Relaxed structures from a DFT study of CH3CH adsorbed on Si-terminated HfSi(210) (axes b < c < a)

They can include metastable forms and reference structures, such as a clean host or a free molecule. Learned potentials proposed many of the starting structures, and made any amorphous part.

A slab (C2H4Hf24Si24), relaxed in rev-vdW-DF2 with the first 20 atoms held:
54
Lattice="11.48 0 0 -4.7718 9.3161 0 0 0 22.5" pbc="T T F"
Si 0.788 1.233 6
Si 4.815 4.577 6
Si -1.598 5.891 6
Si 2.429 9.235 6
Hf 9.566 1.217 6.156
Hf 3.223 2.393 6.156
Hf 7.18 5.875 6.156
Hf 0.837 7.051 6.156
Hf 6.514 2.595 6.669
Hf 0.172 3.771 6.669
Hf 4.129 7.253 6.669
Hf -2.214 8.428 6.669
Si 4.923 0.411 6.825
Si 8.95 3.754 6.825
Si 2.537 5.069 6.825
Si 6.564 8.412 6.825
Si 2.329 3.303 8.543
Si 7.395 4.618 8.543
Si -0.057 7.961 8.543
Si 5.009 9.276 8.543
Hf 4.69 4.63 8.747
Hf 2.297 9.278 8.75
Hf 0.736 1.111 8.77
Hf -1.65 5.765 8.756
Hf 4.025 1.331 9.237
Hf 9.178 2.481 9.249
Hf 1.648 5.996 9.246
Si 6.446 2.536 9.341
Si 0.074 3.761 9.349
Hf 6.778 7.144 9.272
Si 4.055 7.202 9.368
Si -2.318 8.412 9.36
Hf 2.228 3.34 11.18
Hf 7.301 4.557 11.224
Hf -0.131 7.994 11.181
Hf 4.95 9.227 11.182
Si 4.912 3.274 11.261
Si -2.521 6.753 11.306
Si -0.164 2.097 11.358
Si 2.561 7.986 11.366
Hf 1.619 0.144 11.628
Hf 6.741 1.253 11.61
Hf -0.798 4.765 11.62
Hf 4.408 5.896 11.663
Si 4.013 1.182 12.069
Si 9.011 2.59 12.059
Si 1.606 5.851 12.058
Si 6.672 7.411 12.141
C 6.28 5.773 13.044
H 7.183 5.206 13.396
H 4.157 5.979 13.818
C 5.231 5.765 14.146
H 5.169 4.782 14.637
H 5.389 6.55 14.902

A slab (C2H4Hf24Si24), relaxed in rev-vdW-DF2 with the first 20 atoms held:
54
Lattice="11.48 0 0 -4.7718 9.3161 0 0 0 22.5" pbc="T T F"
Si 0.788 1.233 6
Si 4.815 4.577 6
Si -1.598 5.891 6
Si 2.429 9.235 6
Hf 9.566 1.217 6.156
Hf 3.223 2.393 6.156
Hf 7.18 5.875 6.156
Hf 0.837 7.051 6.156
Hf 6.514 2.595 6.669
Hf 0.172 3.771 6.669
Hf 4.129 7.253 6.669
Hf -2.214 8.428 6.669
Si 4.923 0.411 6.825
Si 8.95 3.754 6.825
Si 2.537 5.069 6.825
Si 6.564 8.412 6.825
Si 2.329 3.303 8.543
Si 7.395 4.618 8.543
Si -0.057 7.961 8.543
Si 5.009 9.276 8.543
Hf 2.295 9.276 8.746
Hf 0.74 1.107 8.767
Hf 4.69 4.626 8.752
Hf -1.652 5.764 8.762
Hf 4.025 1.326 9.239
Hf 9.181 2.477 9.24
Hf 1.643 5.995 9.242
Si 6.447 2.532 9.345
Si 0.076 3.759 9.343
Hf 6.779 7.139 9.273
Si 4.052 7.2 9.348
Si -2.317 8.407 9.359
Hf 2.234 3.338 11.181
Hf -0.136 7.989 11.184
Hf 4.957 9.221 11.165
Si -0.147 2.087 11.35
Si 4.917 3.264 11.262
Hf 7.303 4.555 11.272
Si -2.522 6.745 11.335
Si 2.563 7.984 11.353
Hf 1.622 0.132 11.634
Hf 6.741 1.248 11.612
Hf -0.777 4.756 11.615
Hf 4.389 5.89 11.614
Si 9.042 2.55 12.03
Si 4.013 1.175 12.073
Si 1.625 5.843 12.065
Si 6.679 7.388 12.125
C 6.186 5.78 13.061
H 7.943 4.524 13.557
H 5.196 5.9 13.6
C 7.103 5.078 14.049
H 6.557 4.325 14.638
H 7.613 5.782 14.728

A slab (C2H4Hf24Si24), relaxed in rev-vdW-DF2 with the first 20 atoms held:
54
Lattice="11.48 0 0 -4.7718 9.3161 0 0 0 22.5" pbc="T T F"
Si 0.788 1.233 6
Si 4.815 4.577 6
Si -1.598 5.891 6
Si 2.429 9.235 6
Hf 9.566 1.217 6.156
Hf 3.223 2.393 6.156
Hf 7.18 5.875 6.156
Hf 0.837 7.051 6.156
Hf 6.514 2.595 6.669
Hf 0.172 3.771 6.669
Hf 4.129 7.253 6.669
Hf -2.214 8.428 6.669
Si 4.923 0.411 6.825
Si 8.95 3.754 6.825
Si 2.537 5.069 6.825
Si 6.564 8.412 6.825
Si 2.329 3.303 8.543
Si 7.395 4.618 8.543
Si -0.057 7.961 8.543
Si 5.009 9.276 8.543
Hf 4.686 4.607 8.748
Hf -1.645 5.761 8.749
Hf 0.735 1.104 8.774
Hf 2.306 9.271 8.759
Hf 4.031 1.335 9.244
Hf 6.795 7.136 9.232
Hf 9.188 2.501 9.261
Hf 1.634 5.995 9.255
Si 4.067 7.172 9.347
Si -2.305 8.422 9.341
Si 6.457 2.527 9.351
Si 0.095 3.752 9.361
Hf 2.27 3.324 11.187
Hf 7.46 4.514 11.211
Hf -0.125 8 11.177
Hf 5.025 9.13 11.193
Si -0.117 2.068 11.348
Si 4.99 3.322 11.339
Si -2.529 6.793 11.264
Si 2.587 7.96 11.354
Hf 1.596 0.085 11.629
Hf 6.702 1.195 11.591
Hf 4.369 5.892 11.618
Hf -0.836 4.757 11.656
Si 3.991 1.185 12.07
Si 9.058 2.333 12.098
Si 1.625 5.829 12.054
Si 6.687 7.181 12.059
C 8.988 3.965 13.075
H 7.957 4.186 13.45
H -0.436 4.617 13.779
C -1.487 4.36 14.147
H -1.813 5.25 14.703
H -1.269 3.542 14.852

A slab (C2H4Hf24Si24), relaxed in rev-vdW-DF2 with the first 20 atoms held:
54
Lattice="11.48 0 0 -4.7718 9.3161 0 0 0 22.5" pbc="T T F"
Si 0.788 1.233 6
Si 4.815 4.577 6
Si -1.598 5.891 6
Si 2.429 9.235 6
Hf 9.566 1.217 6.156
Hf 3.223 2.393 6.156
Hf 7.18 5.875 6.156
Hf 0.837 7.051 6.156
Hf 6.514 2.595 6.669
Hf 0.172 3.771 6.669
Hf 4.129 7.253 6.669
Hf -2.214 8.428 6.669
Si 4.923 0.411 6.825
Si 8.95 3.754 6.825
Si 2.537 5.069 6.825
Si 6.564 8.412 6.825
Si 2.329 3.303 8.543
Si 7.395 4.618 8.543
Si -0.057 7.961 8.543
Si 5.009 9.276 8.543
Hf 2.3 9.268 8.734
Hf 0.748 1.104 8.768
Hf 4.686 4.614 8.754
Hf -1.648 5.764 8.762
Hf 9.187 2.486 9.244
Hf 1.636 5.998 9.237
Hf 4.061 1.325 9.288
Si 0.079 3.753 9.35
Hf 6.788 7.14 9.251
Si 6.467 2.529 9.369
Si 4.067 7.182 9.351
Si -2.31 8.408 9.351
Hf 2.222 3.354 11.186
Hf 7.363 4.524 11.187
Hf -0.167 7.957 11.168
Hf 4.986 9.18 11.189
Si 4.926 3.344 11.264
Si 2.554 7.976 11.293
Si -0.152 2.073 11.36
Si -2.551 6.72 11.359
Hf 1.556 0.055 11.629
Hf -0.801 4.738 11.628
Hf 4.337 5.9 11.626
Hf 6.698 1.242 11.731
Si 3.899 1.215 12.127
Si 9.038 2.539 12.055
Si 1.595 5.854 12.057
Si 6.634 7.187 12.074
C 5.311 0.981 13.472
H 0.491 9.246 13.829
H 5.163 2.98 14.357
C 5.165 1.926 14.674
H 4.246 1.749 15.258
H 6.02 1.789 15.357
